Relaxed surfaces of Cs2Pt3HfTe6 (R-3m)

Miller indices refer to the conventional cell with roughly a = 8.0 Å, c = 21.5 Å. A slab's termination, or an adsorbate's site, needn't be the most stable one. Unless it was free, the lattice is the bulk crystal's, which may come from another functional.

A (0001) slab (4 Cs, 2 Hf, 6 Pt and 12 Te atoms), relaxed in r2SCAN+rVV10 with the first 8 atoms held:
24
Lattice="7.8935 0 0 -3.9468 6.836 0 0 0 29.0904" pbc="T T F"
Te 0 2.101 12.406
Te -2.127 5.785 12.406
Te 2.127 5.785 12.406
Cs 3.947 2.279 13.618
Cs 0 4.557 15.472
Te 1.82 1.051 16.685
Te 6.074 1.051 16.685
Te 3.947 4.735 16.685
Cs 0 0 8.248
Te 3.947 0.168 9.397
Te 2.118 3.334 9.397
Te 5.775 3.334 9.397
Pt 1.98 1.143 10.9
Pt 5.913 1.143 10.9
Pt 3.947 4.55 10.9
Hf 0 4.557 10.903
Pt 0 2.286 18.191
Hf 3.947 2.279 18.188
Pt -1.967 5.693 18.191
Pt 1.967 5.693 18.191
Te -1.828 3.502 19.693
Te 1.828 3.502 19.693
Te 0 6.668 19.693
Cs 0 0 20.842
